Relaxed surfaces of Zr3O (C2/m)

Miller indices refer to the conventional cell with roughly a = 5.6 Å, b = 9.7 Å, c = 5.6 Å, beta = 109.5°. A slab's termination, or an adsorbate's site, needn't be the most stable one. Unless it was free, the lattice is the bulk crystal's, which may come from another functional.

A (131) slab (10 O and 30 Zr atoms), relaxed in r2SCAN:
40
Lattice="7.2131 0 0 -2.942 8.7194 0 0 0 24.1524" pbc="T T F"
O 0.302 2.547 7.298
O 1.737 5.434 7.291
Zr 5.362 1.839 7.646
Zr 2.451 3.273 7.638
Zr -0.368 4.676 7.609
Zr 1.003 7.596 7.621
Zr 1.02 0.416 7.653
Zr 3.858 6.122 7.664
Zr 3.189 1.059 9.776
Zr 0.309 2.516 9.767
Zr 4.643 4.015 9.782
Zr 1.729 5.448 9.778
Zr -1.127 6.91 9.787
Zr 3.128 8.344 9.784
O 1.027 0.335 9.865
O 3.907 6.185 9.852
Zr -0.379 4.666 12.022
Zr 0.979 7.649 12.049
Zr 0.973 0.41 12.131
O 3.176 1.096 12.066
Zr 5.347 1.823 12.052
Zr 2.461 3.253 12.101
O 4.631 3.98 12.087
Zr 3.887 6.147 12.104
O -0.432 4.74 14.288
O 0.959 7.61 14.301
Zr 3.165 1.061 14.37
Zr 0.286 2.56 14.386
Zr 4.619 4.016 14.376
Zr 1.738 5.451 14.369
Zr -1.22 6.885 14.366
Zr 3.137 8.347 14.374
Zr 0.963 0.399 16.543
Zr 5.357 1.803 16.515
Zr 2.445 3.237 16.506
Zr -0.425 4.66 16.499
Zr 3.863 6.199 16.532
Zr 1.008 7.673 16.489
O 0.293 2.529 16.854
O 3.129 8.361 16.861

A (10-1) slab (10 O and 30 Zr atoms), relaxed in r2SCAN:
40
Lattice="6.4555 0 0 0 9.6478 0 0 0 24.276" pbc="T T F"
O 6.442 1.603 7.312
O 6.442 8.045 7.312
Zr 1.54 0 7.636
Zr 4.818 0 7.64
Zr 1.61 3.193 7.649
Zr 1.61 6.455 7.649
Zr 4.855 3.176 7.704
Zr 4.855 6.472 7.704
Zr 3.204 1.626 9.823
Zr 6.446 1.605 9.794
Zr 0.035 4.824 9.849
Zr 3.205 4.824 9.847
Zr 3.204 8.021 9.823
Zr 6.446 8.043 9.794
O 4.841 3.231 9.901
O 4.841 6.417 9.901
Zr 1.577 0 12.065
O 3.233 1.569 12.138
Zr 1.604 3.197 12.124
Zr 1.604 6.451 12.124
O 3.233 8.079 12.138
Zr 4.889 0 12.211
Zr 4.862 3.197 12.152
Zr 4.862 6.451 12.152
O 1.625 3.231 14.375
Zr 3.261 4.824 14.429
Zr 6.43 4.824 14.427
O 1.625 6.417 14.375
Zr 0.02 1.605 14.482
Zr 3.262 1.626 14.453
Zr 0.02 8.043 14.482
Zr 3.262 8.021 14.453
Zr 1.648 0 16.636
Zr 4.926 0 16.64
Zr 1.61 3.176 16.572
Zr 4.856 3.193 16.627
Zr 1.61 6.472 16.572
Zr 4.856 6.455 16.627
O 0.024 1.603 16.964
O 0.024 8.045 16.964

A (13-1) slab (8 O and 24 Zr atoms), relaxed in r2SCAN:
32
Lattice="6.4555 0 0 -1.6217 8.4204 0 0 0 25.5323" pbc="T T F"
O 0.134 4.595 7.788
Zr 4.987 5.597 8.61
Zr 1.697 5.609 8.724
Zr 0.096 2.769 8.857
Zr 0.097 8.344 8.939
Zr 3.298 8.409 8.866
Zr 3.324 2.759 9.033
O 0.034 6.365 10.085
O 3.295 0.865 10.178
Zr 0.045 4.548 11.426
Zr 3.243 4.511 11.436
Zr 1.642 7.382 11.404
Zr 4.846 7.371 11.36
Zr 4.89 1.732 11.534
Zr 1.622 1.755 11.48
O 4.846 5.512 12.698
O 3.231 2.648 12.834
Zr 3.187 6.429 13.998
Zr -0.02 0.778 14.128
Zr 1.576 3.613 14.106
Zr 4.834 3.65 14.096
Zr -0.001 6.406 14.053
Zr 3.231 0.789 14.173
O 1.588 1.795 15.447
O 4.782 7.296 15.354
Zr 4.753 5.402 16.5
Zr -0.097 8.238 16.593
Zr 1.525 5.391 16.676
Zr 3.158 8.172 16.666
Zr -0.075 2.552 16.809
Zr 3.09 2.563 16.923
O 1.488 3.565 17.744

A (13-1) slab (8 O and 24 Zr atoms), relaxed in r2SCAN with the first 16 atoms held:
32
Lattice="6.4555 0 0 -1.6217 8.4204 0 0 0 24.2525" pbc="T T F"
O 1.611 5.566 10.136
O 3.223 8.381 10.147
Zr 3.202 0.908 11.438
Zr 1.625 3.697 11.449
Zr 0.031 0.848 11.481
Zr 4.831 3.67 11.467
Zr -0.013 6.479 11.47
Zr 3.236 6.506 11.452
O 4.844 1.795 12.772
O 0 4.61 12.783
Zr 0.013 2.735 14.088
Zr 3.22 2.708 14.106
Zr 1.642 5.497 14.117
Zr 4.814 5.557 14.074
Zr -0.013 8.319 14.103
Zr 3.236 8.346 14.085
O -0.007 0.934 7.772
O 1.612 3.781 7.784
Zr 1.593 1.88 8.618
Zr 3.218 4.726 8.743
Zr 0.038 4.759 8.729
Zr 4.799 7.481 8.748
Zr 4.884 1.815 8.898
Zr 1.597 7.458 9.002
O 3.238 0.86 15.4
O -0.009 6.432 15.384
Zr 1.569 1.798 16.6
Zr 3.224 4.579 16.62
Zr 1.545 7.437 16.61
Zr 4.795 7.373 16.613
Zr 4.789 1.797 16.73
Zr -0.043 4.592 16.671

A (13-2) slab (10 O and 30 Zr atoms), relaxed in r2SCAN:
40
Lattice="7.2131 0 0 -2.181 9.4612 0 0 0 24.4658" pbc="T T F"
Zr 4.509 0.165 7.643
Zr 3.812 3.267 7.646
Zr 3.268 6.559 7.716
O 1.788 2.785 8.106
O 0.314 9.196 8.09
Zr -0.248 2.459 8.497
Zr -1.672 8.575 8.541
Zr -1.223 5.463 8.657
Zr 2.532 1.343 9.629
Zr 1.93 4.536 9.602
Zr 1.146 7.671 9.59
O -0.273 3.993 10.08
O -1.014 7.157 10.109
Zr 5.499 0.328 10.564
Zr 4.74 3.436 10.617
Zr 4.018 6.682 10.692
Zr 0.406 2.543 11.699
Zr -0.31 5.657 11.684
Zr -1.018 8.766 11.717
O 5.483 1.923 12.217
O 4.013 8.372 12.249
Zr 3.301 1.53 12.749
Zr 2.593 4.639 12.782
Zr 1.877 7.752 12.767
Zr 5.478 3.613 13.774
Zr 4.757 6.859 13.849
Zr 6.178 0.506 13.901
O 3.296 3.138 14.356
O 2.556 6.303 14.386
Zr -0.249 8.953 14.837
Zr 1.137 2.624 14.876
Zr 0.353 5.759 14.863
Zr 3.506 4.833 15.809
Zr 3.955 1.721 15.925
Zr 2.531 7.836 15.968
O 1.969 1.1 16.376
O 0.495 7.51 16.36
Zr 6.228 3.736 16.749
Zr -0.045 0.669 16.823
Zr -1.529 7.028 16.82

A (100) slab (8 O and 24 Zr atoms), relaxed in r2SCAN:
32
Lattice="5.6234 0 0 0 9.6478 0 0 0 25.564" pbc="T T F"
O 0.015 1.656 7.698
Zr 3.836 1.713 8.694
Zr 0.918 3.256 8.729
Zr 0.94 0.103 8.776
Zr 3.791 4.892 8.946
Zr 0.951 6.522 8.953
Zr 3.765 8.105 8.975
O 4.672 3.212 10.113
O 4.708 6.469 10.194
Zr 5.576 1.584 11.408
Zr 2.753 3.219 11.377
Zr 0.015 4.808 11.451
Zr 2.804 6.439 11.481
Zr 5.611 8.052 11.524
Zr 2.763 9.617 11.459
O 3.691 1.624 12.724
O 3.731 8.024 12.84
Zr 1.812 1.596 14.04
Zr 4.659 0.03 14.105
Zr 4.618 3.208 14.083
Zr 1.784 4.84 14.113
Zr 4.669 6.429 14.187
Zr 1.847 8.064 14.156
O 2.714 3.179 15.37
O 2.75 6.436 15.451
Zr 3.658 1.543 16.589
Zr 0.848 3.125 16.611
Zr 3.632 4.756 16.618
Zr 0.882 6.392 16.835
Zr 0.859 9.545 16.789
Zr 3.587 7.934 16.87
O 1.784 7.992 17.866

A (010) slab (6 O and 18 Zr atoms), relaxed in r2SCAN:
24
Lattice="5.6234 0 0 -1.912 5.282 0 0 0 29.4717" pbc="T T F"
Zr 1.516 2.492 8.007
O 2.613 4.18 8.377
Zr -1.056 3.69 9.031
Zr 3.556 0.622 9.196
Zr 0.578 1.117 10.664
O 4.254 2.284 10.718
Zr 2.288 3.435 10.825
Zr -0.395 3.802 12.171
Zr 3.544 1.053 12.459
Zr 0.829 1.364 13.845
O 4.58 2.582 13.936
Zr 2.729 3.86 14.066
Zr 0.026 4.063 15.406
O 0.088 0.059 15.535
Zr 3.838 1.277 15.627
Zr 1.123 1.588 17.012
Zr 3.15 4.121 17.3
Zr 0.468 4.488 18.647
O 0.413 0.357 18.754
Zr 4.089 1.524 18.808
Zr 1.112 2.019 20.276
Zr 3.811 4.233 20.44
O 0.142 3.743 21.095
Zr 3.152 0.149 21.465

A (100) slab (8 O and 24 Zr atoms), relaxed in r2SCAN with the first 16 atoms held:
32
Lattice="5.6234 0 0 0 9.6478 0 0 0 24.2617" pbc="T T F"
Zr 2.791 3.218 10.141
Zr 2.791 6.43 10.141
Zr 2.737 0 10.157
Zr 5.588 1.606 10.177
Zr 0.018 4.824 10.161
Zr 5.588 8.042 10.177
O 3.711 1.601 11.48
O 3.711 8.047 11.48
Zr 4.686 0 12.802
Zr 1.835 1.606 12.782
Zr 4.632 3.218 12.818
Zr 1.781 4.824 12.798
Zr 4.632 6.43 12.818
Zr 1.835 8.042 12.782
O 2.755 3.223 14.121
O 2.755 6.425 14.121
Zr 3.784 1.61 7.545
Zr 3.784 8.038 7.545
Zr 0.964 0 7.641
Zr 0.956 3.175 7.646
Zr 3.833 4.824 7.619
Zr 0.956 6.473 7.646
O 4.673 3.208 8.868
O 4.673 6.44 8.868
Zr 3.738 4.824 15.315
Zr 3.63 1.656 15.425
Zr 3.63 7.992 15.425
Zr 0.905 3.211 15.485
Zr 0.905 6.437 15.485
Zr 0.944 0 15.672
O 1.859 1.62 16.525
O 1.859 8.028 16.525

A (310) slab (12 O and 36 Zr atoms), relaxed in r2SCAN:
48
Lattice="5.6234 0 0 -0.956 14.7107 0 0 0 25.1388" pbc="T T F"
Zr 3.12 6.774 7.853
Zr 2.816 3.748 7.962
Zr 0.268 5.389 8.084
O 3.645 12.061 8.251
Zr 0.012 2.322 8.475
O 3.503 8.75 8.543
Zr 2.837 0.761 8.77
Zr 4.639 13.814 8.901
Zr 4.494 10.495 9.23
Zr 1.832 12.322 9.267
O 3.728 2.564 9.689
Zr 1.83 8.938 9.87
Zr 4.721 7.473 10.178
O 2.784 14.062 10.245
Zr 1.886 5.932 10.532
Zr 4.626 4.362 10.672
Zr 1.815 2.786 10.908
Zr 4.686 1.201 11.269
O 2.81 7.725 11.504
Zr 0.874 14.349 11.533
Zr 3.671 12.769 11.871
O 2.807 4.546 12.034
Zr 0.799 11.15 12.006
Zr 3.642 9.619 12.328
Zr 0.913 7.937 12.81
Zr 3.756 6.406 13.133
O 1.747 13.009 13.105
Zr 0.884 4.787 13.268
Zr 3.681 3.206 13.606
O 1.745 9.831 13.635
Zr 0.824 1.644 13.869
Zr 3.695 0.059 14.231
Zr -0.072 13.194 14.467
Zr 2.669 11.624 14.607
O 1.77 3.493 14.894
Zr -0.166 10.083 14.96
Zr 2.724 8.617 15.268
O 1.783 0.28 15.45
Zr 2.722 5.233 15.871
Zr 0.06 7.061 15.909
Zr -0.084 3.741 16.238
Zr 2.674 2.084 16.369
O 1.051 8.806 16.596
Zr 5.499 0.523 16.664
O 0.909 5.495 16.887
Zr 4.287 12.167 17.055
Zr 1.739 13.808 17.177
Zr 1.435 10.782 17.286

A (130) slab (8 O and 24 Zr atoms), relaxed in r2SCAN with the first 16 atoms held:
32
Lattice="5.6234 0 0 2.7553 9.276 0 0 0 24.6121" pbc="T T F"
Zr 4.686 0.624 10.247
Zr 3.676 3.729 10.257
Zr 2.72 6.823 10.254
O 1.799 4.839 10.939
O 6.467 7.938 10.927
Zr 6.449 2.876 11.618
Zr 5.546 5.953 11.612
Zr 4.59 9.048 11.608
Zr 3.676 2.058 13.001
Zr 2.773 5.135 12.994
Zr 7.387 8.24 13.004
O 2.755 0.074 13.685
O 1.799 3.173 13.674
Zr 0.879 1.189 14.358
Zr 5.546 4.283 14.355
Zr 4.536 7.388 14.365
Zr 4.642 2.325 7.748
Zr 3.852 5.41 7.734
Zr 2.826 8.542 7.755
O 3.756 0.37 8.028
O 2.803 3.47 8.037
Zr 1.881 1.46 8.819
Zr 6.621 4.526 8.829
Zr 5.663 7.768 8.845
Zr 3.559 0.244 15.767
Zr 2.601 3.486 15.783
Zr 7.341 6.552 15.793
O 6.419 4.542 16.575
O 5.465 7.641 16.584
Zr 5.37 2.602 16.878
Zr 4.58 5.687 16.864
Zr 3.528 8.746 16.857
